Relaxed surfaces of AgI (P63mc)

Miller indices refer to the conventional cell with roughly a = 4.6 Å, c = 7.6 Å. A slab's termination, or an adsorbate's site, needn't be the most stable one. Unless it was free, the lattice is the bulk crystal's, which may come from another functional.

A (11-20) slab (14 Ag and 14 I atoms), relaxed in r2SCAN:
28
Lattice="7.597 0 0 0 8.0552 0 0 0 28.352" pbc="T T F"
I 6.362 2.7 7.201
I 2.564 5.356 7.201
Ag 3.979 3.365 8.514
Ag 0.18 4.69 8.514
Ag 0.039 1.755 9.46
Ag 3.837 6.3 9.46
I 2.764 1.098 9.63
I 6.562 6.957 9.63
Ag 3.817 2.68 11.686
Ag 0.019 5.376 11.686
I 6.657 2.718 11.944
I 2.859 5.337 11.944
Ag 0.146 1.252 14.176
I 2.967 1.396 14.176
I 6.766 6.659 14.176
Ag 3.945 6.803 14.176
I 6.657 2.718 16.408
I 2.859 5.337 16.408
Ag 3.817 2.68 16.666
Ag 0.019 5.376 16.666
I 2.764 1.098 18.722
I 6.562 6.957 18.722
Ag 0.039 1.755 18.892
Ag 3.837 6.3 18.892
Ag 3.979 3.365 19.838
Ag 0.18 4.69 19.838
I 6.362 2.7 21.151
I 2.564 5.356 21.151

A (10-10) slab (8 Ag and 8 I atoms), relaxed in r2SCAN:
16
Lattice="4.6507 0 0 0 7.597 0 0 0 27.8254" pbc="T T F"
I 2.325 2.91 7.068
Ag 2.325 0.446 8.236
Ag 0 3.535 8.512
I 0 6.515 8.54
Ag 0 7.564 11.165
I 0 2.813 11.255
Ag 2.325 3.797 12.58
I 2.325 6.639 12.562
Ag 2.325 7.596 15.245
I 2.325 2.841 15.263
I 0 6.611 16.57
Ag 0 3.765 16.661
I 0 2.717 19.286
Ag 0 7.334 19.313
Ag 2.325 4.245 19.589
I 2.325 6.709 20.757

A (10-11) slab (8 Ag and 8 I atoms), relaxed in r2SCAN with the first 6 atoms held:
16
Lattice="4.6507 0 0 2.3253 8.5986 0 0 0 28.0407" pbc="T T F"
I 4.651 4.616 11.5
I 4.651 0.002 12.093
Ag 2.325 0.211 13.724
Ag 4.651 4.196 14.317
I 2.325 2.729 15.059
I 4.651 6.714 15.652
I 1.998 6.132 7.835
Ag 4.297 7.567 8.442
I 2.238 1.71 8.558
Ag 4.557 2.139 10.035
Ag 2.398 6.159 10.568
Ag 2.324 7.238 17.247
Ag 4.663 4.097 17.509
Ag 2.332 2.298 17.866
I 4.656 0.959 18.782
I 2.34 4.952 19.046
